Relaxed structures: C2/m Y2Si2O7(110) on Fdd2 PtF4(100)

3 cells of Y2Si2O7(110) on 3 of PtF4(100), with [1-10] along [011]; the film is strained by +4.6% and −4.0% in the plane and −0.6% along its normal. The learned potential PET-MAD placed the film on the substrate, for up to three pairs of terminations. DFT then relaxed up to 6 Å on each side of the interface, with the rest of the substrate held and the rest of the film rigid, and the same atoms of each slab alone.

The interface (96 F, 84 O, 24 Pt, 24 Si and 24 Y atoms), relaxed in r2SCAN+rVV10:
252
Lattice="-2.7668 4.7977 0 -13.8341 -4.7977 0 0 0 53.76" pbc="T T F"
F -13.46 0.112 7.072
F -7.927 0.112 7.072
F -2.393 0.112 7.072
F -12.155 -2.269 7.35
F -6.621 -2.269 7.35
F -3.854 2.529 7.35
F -13.792 -4.703 8.152
F -11.025 0.095 8.152
F -5.491 0.095 8.152
Pt -12.653 -0.84 8.449
Pt -7.12 -0.84 8.449
Pt -4.353 3.958 8.449
F -14.478 -1.778 8.835
F -8.944 -1.778 8.835
F -6.177 3.02 8.835
F -13.283 0.693 9.615
F -7.75 0.693 9.615
F -2.216 0.693 9.615
F -11.738 -1.85 9.911
F -6.205 -1.85 9.911
F -3.438 2.948 9.911
Pt -9.892 -2.436 10.472
Pt -7.125 2.362 10.472
Pt -1.591 2.362 10.472
F -13.815 -3.148 11.143
F -11.048 1.65 11.143
F -5.515 1.65 11.143
F -15.184 -0.731 11.538
F -9.65 -0.731 11.538
F -4.117 -0.731 11.538
F -12.515 -0.714 11.908
F -6.981 -0.714 11.908
F -4.215 4.084 11.908
F -11.058 -3.111 11.988
F -8.291 1.687 11.988
F -2.758 1.687 11.988
Pt -13.863 0 12.996
Pt -8.33 0 12.996
Pt -2.796 0 12.996
F -12.569 -3.985 14.136
F -12.588 0.803 14.134
F -9.803 0.813 14.136
F -7.055 0.803 14.134
F -4.269 0.813 14.136
F -1.521 0.803 14.134
F -13.953 -1.586 14.164
F -11.205 -1.596 14.166
F -8.419 -1.586 14.164
F -5.671 -1.596 14.166
F -5.652 3.212 14.164
F -2.905 3.202 14.166
Pt -12.48 -2.399 15.305
Pt -6.946 -2.399 15.305
Pt -4.18 2.399 15.305
F -13.953 -3.212 16.445
F -11.205 -3.202 16.443
F -11.186 1.586 16.445
F -8.438 1.596 16.443
F -5.652 1.586 16.445
F -2.904 1.596 16.443
F -15.355 -0.803 16.475
F -12.569 -0.813 16.473
F -9.821 -0.803 16.475
F -7.036 -0.813 16.473
F -4.288 -0.803 16.475
F -4.269 3.985 16.473
Pt -11.097 0 17.613
Pt -5.563 0 17.613
Pt -0.029 0 17.613
F -12.588 -3.995 18.752
F -13.972 -1.596 18.784
F -11.186 -1.586 18.782
F -8.438 -1.596 18.784
F -5.652 -1.586 18.782
F -12.569 0.813 18.754
F -9.822 0.803 18.752
F -7.036 0.813 18.754
F -4.288 0.803 18.752
F -1.502 0.813 18.754
F -5.671 3.202 18.784
F -2.886 3.212 18.782
Pt -9.713 -2.399 19.922
Pt -6.946 2.399 19.922
Pt -1.413 2.399 19.922
F -11.329 -3.091 20.941
F -6.933 -0.969 20.861
F -2.86 1.348 20.925
F -8.323 1.296 21.011
F -11.214 1.559 21.028
F -5.635 1.597 20.99
F -4.257 3.907 21.038
F -13.98 -3.187 21.058
F -15.425 -0.761 21.055
F -4.146 -0.809 21.105
F -12.936 -0.627 21.118
F -9.664 -0.901 21.172
Pt -8.024 -0.247 22.202
Pt -2.619 -0.077 22.285
Pt -14.104 0.286 22.258
F -5.397 -1.827 22.845
F -2.49 2.651 22.853
F -11.362 -1.162 23.017
F -6.627 0.583 23.129
F -12.79 1.201 23.224
F -1.163 0.584 23.259
F -12.625 -3.406 23.55
F -7.91 -1.862 23.461
F -5.091 3.237 23.584
F -14.086 -1.114 23.672
F -9.216 0.506 23.652
F -3.868 0.785 23.804
Pt -8.984 2.315 24.415
Pt -12.372 -1.664 24.526
Pt -3.372 2.605 24.524
F -2.466 4.27 24.931
F -6.134 -0.71 25.144
F -10.683 -2.187 25.191
F -7.276 2.002 25.271
F -11.859 -0.006 25.397
F -1.993 1.719 25.55
O -13.485 -2.142 26.268
O -9.547 1.769 26.321
O -4.179 3.209 26.305
O -14.118 0.489 26.63
Y -13.997 -4.335 26.802
O -9.028 -0.94 26.796
Y -9.544 -3.014 26.855
O -4.663 0.697 26.914
Y -5.108 -1.316 26.996
Si -13.96 -0.937 27.347
Si -9.335 0.476 27.401
Si -4.652 2.166 27.491
O -15.458 -1.023 28.008
O -6.079 2.739 28.035
O -10.753 0.731 28.159
O -12.841 -1.1 28.55
O -8.111 0.726 28.537
O -1.379 0.541 28.726
O -3.627 2.225 28.772
O -10.583 -2.715 28.866
O -6.096 -1.177 28.908
Si -11.876 -2.014 29.579
Si -7.321 -0.345 29.586
Si -2.619 1.196 29.597
Y -16.168 -0.464 30.085
Y -11.53 1.206 30.136
Y -6.906 2.799 30.119
O -12.867 -3.099 30.282
O -8.345 -1.364 30.311
O -3.586 0.13 30.354
O -11.39 -0.922 30.692
O -6.716 0.7 30.677
O -2.057 2.256 30.701
O -14.42 -0.512 31.733
O -9.808 1.087 31.733
O -5.197 2.686 31.733
O -10.158 -3.134 31.756
O -5.547 -1.534 31.756
O -0.936 0.065 31.756
Y -14.255 -2.636 32.167
Y -9.644 -1.037 32.167
Y -5.032 0.562 32.167
Si -13.854 0.698 32.661
Si -9.243 2.297 32.661
Si -4.632 3.896 32.661
O -12.376 -3.372 33.364
O -7.764 -1.773 33.364
O -3.153 -0.174 33.364
O -12.815 0.126 33.802
O -8.204 1.725 33.802
O -3.593 3.325 33.802
O -10.49 -1.176 34.241
O -5.878 0.423 34.241
O -1.267 2.023 34.241
Si -11.779 -0.45 34.944
Si -7.167 1.15 34.944
Si -2.556 2.749 34.944
Y -13.223 -3.513 35.436
Y -8.612 -1.914 35.436
Y -4.001 -0.315 35.436
O -12.71 -1.417 35.846
O -8.098 0.182 35.846
O -3.487 1.781 35.846
O -15.826 -0.839 35.873
O -11.214 0.76 35.873
O -6.603 2.359 35.873
O -11.55 -3.67 37.085
O -14.667 -3.092 37.108
O -6.939 -2.071 37.085
O -10.056 -1.493 37.108
O -2.328 -0.471 37.085
O -5.444 0.106 37.108
Y -14.152 -0.996 37.52
Y -9.541 0.603 37.52
Y -4.93 2.203 37.52
Si -10.985 -2.459 38.013
Si -6.374 -0.86 38.013
Si -1.762 0.739 38.013
O -12.273 -1.732 38.716
O -7.662 -0.133 38.716
O -3.05 1.467 38.716
O -9.946 -3.031 39.154
O -5.334 -1.432 39.154
O -0.723 0.167 39.154
O -14.998 -1.135 39.593
O -10.387 0.465 39.593
O -5.776 2.064 39.593
Si -16.288 -0.408 40.296
Si -11.676 1.191 40.296
Si -7.065 2.79 40.296
Y -13.121 -1.873 40.788
Y -8.509 -0.274 40.788
Y -3.898 1.326 40.788
O -12.956 -3.997 41.225
O -8.345 -2.397 41.225
O -3.733 -0.798 41.225
O -12.607 0.223 41.199
O -7.996 1.823 41.199
O -3.384 3.422 41.199
O -11.437 -1.994 42.316
O -6.826 -0.395 42.316
O -2.214 1.205 42.316
O -14.493 -1.475 42.592
O -9.881 0.124 42.592
O -5.27 1.723 42.592
Y -14.034 0.691 42.847
Y -9.423 2.29 42.847
Y -4.811 3.89 42.847
Si -10.878 -0.889 43.374
Si -6.266 0.71 43.374
Si -1.655 2.309 43.374
O -12.145 -0.115 44.071
O -7.534 1.485 44.071
O -2.922 3.084 44.071
O -14.624 -3.359 44.477
O -10.013 -1.76 44.477
O -5.402 -0.16 44.477
O -12.055 -3.989 44.924
O -7.444 -2.389 44.924
O -2.833 -0.79 44.924
Si -13.462 -3.506 45.672
Si -8.851 -1.907 45.672
Si -4.24 -0.308 45.672
Y -13.113 -0.017 46.016
Y -8.501 1.582 46.016
Y -3.89 3.181 46.016
O -13.256 -2.09 46.392
O -8.645 -0.49 46.392
O -4.033 1.109 46.392
O -13.838 -4.727 46.658
O -9.227 -3.128 46.658
O -4.615 -1.529 46.658

The strained slab of C2/m Y2Si2O7(110) alone (84 O, 24 Si and 24 Y atoms), relaxed in r2SCAN+rVV10:
132
Lattice="-2.7668 4.7977 0 -13.8341 -4.7977 0 0 0 33.6" pbc="T T F"
O -13.537 0.212 6.632
O -8.926 1.811 6.631
O -4.314 3.411 6.632
O -14.12 -2.418 6.902
O -9.51 -0.818 6.902
O -4.898 0.781 6.902
Y -9.65 -2.894 7.247
Y -5.039 -1.294 7.246
Y -0.427 0.305 7.246
Si -13.918 -1.001 7.622
Si -9.307 0.599 7.622
Si -4.696 2.198 7.622
O -15.33 -0.524 8.359
O -10.719 1.076 8.359
O -6.107 2.675 8.359
O -12.76 -1.14 8.818
O -8.149 0.459 8.818
O -3.538 2.058 8.818
O -10.626 -2.796 9.198
O -6.015 -1.196 9.198
O -1.404 0.403 9.198
Si -11.889 -2.024 9.907
Si -7.278 -0.425 9.907
Si -2.666 1.175 9.907
Y -16.12 -0.408 10.432
Y -11.509 1.192 10.432
Y -6.897 2.791 10.432
O -12.884 -3.04 10.686
O -8.272 -1.441 10.686
O -3.661 0.158 10.686
O -11.326 -0.918 10.962
O -6.714 0.681 10.962
O -2.103 2.28 10.962
O -10.164 -3.139 12.078
O -5.553 -1.54 12.078
O -14.426 -0.518 12.055
O -0.942 0.06 12.078
O -9.815 1.082 12.055
O -5.203 2.681 12.055
Y -14.261 -2.642 12.49
Y -9.65 -1.042 12.49
Y -5.038 0.557 12.49
Si -13.861 0.693 12.983
Si -9.249 2.292 12.983
Si -4.638 3.891 12.983
O -12.382 -3.378 13.686
O -7.771 -1.778 13.686
O -3.159 -0.179 13.686
O -12.821 0.121 14.124
O -8.21 1.72 14.124
O -3.599 3.319 14.124
O -10.496 -1.181 14.563
O -5.885 0.418 14.563
O -1.273 2.017 14.563
Si -11.785 -0.455 15.266
Si -7.174 1.144 15.266
Si -2.562 2.744 15.266
Y -13.229 -3.519 15.758
Y -8.618 -1.919 15.758
Y -4.007 -0.32 15.758
O -12.716 -1.422 16.169
O -15.832 -0.845 16.195
O -8.105 0.177 16.169
O -11.22 0.755 16.195
O -3.493 1.776 16.169
O -6.609 2.354 16.195
O -11.556 -3.675 17.407
O -14.673 -3.098 17.43
O -6.945 -2.076 17.407
O -10.062 -1.498 17.43
O -2.334 -0.476 17.407
O -5.45 0.101 17.43
Y -14.159 -1.001 17.842
Y -9.547 0.598 17.842
Y -4.936 2.198 17.842
Si -10.991 -2.465 18.335
Si -6.38 -0.865 18.335
Si -1.768 0.734 18.335
O -12.279 -1.737 19.038
O -7.668 -0.138 19.038
O -3.057 1.462 19.038
O -9.952 -3.036 19.477
O -5.341 -1.437 19.477
O -0.729 0.162 19.477
O -15.005 -1.14 19.915
O -10.393 0.459 19.915
O -5.782 2.059 19.915
Si -16.294 -0.414 20.618
Si -11.682 1.186 20.618
Si -7.071 2.785 20.618
Y -13.127 -1.878 21.11
Y -8.515 -0.279 21.11
Y -3.904 1.321 21.11
O -12.962 -4.002 21.547
O -8.351 -2.403 21.547
O -3.739 -0.803 21.547
O -12.613 0.218 21.521
O -8.002 1.817 21.521
O -3.39 3.417 21.521
O -11.443 -1.999 22.639
O -6.832 -0.4 22.639
O -2.22 1.199 22.639
O -14.499 -1.48 22.915
O -9.887 0.119 22.915
O -5.276 1.718 22.915
Y -14.04 0.686 23.169
Y -9.429 2.285 23.169
Y -4.817 3.885 23.169
Si -10.884 -0.894 23.696
Si -6.272 0.705 23.696
Si -1.661 2.304 23.696
O -12.151 -0.12 24.393
O -7.54 1.479 24.393
O -2.928 3.079 24.393
O -14.63 -3.364 24.799
O -10.019 -1.765 24.799
O -5.408 -0.166 24.799
O -12.061 -3.994 25.246
O -7.45 -2.395 25.246
O -2.839 -0.795 25.246
Si -13.469 -3.512 25.994
Si -8.857 -1.913 25.994
Si -4.246 -0.313 25.994
Y -13.119 -0.022 26.339
Y -8.507 1.577 26.339
Y -3.896 3.176 26.339
O -13.262 -2.095 26.715
O -8.651 -0.495 26.715
O -4.04 1.104 26.715
O -13.844 -4.732 26.981
O -9.233 -3.133 26.981
O -4.621 -1.534 26.981
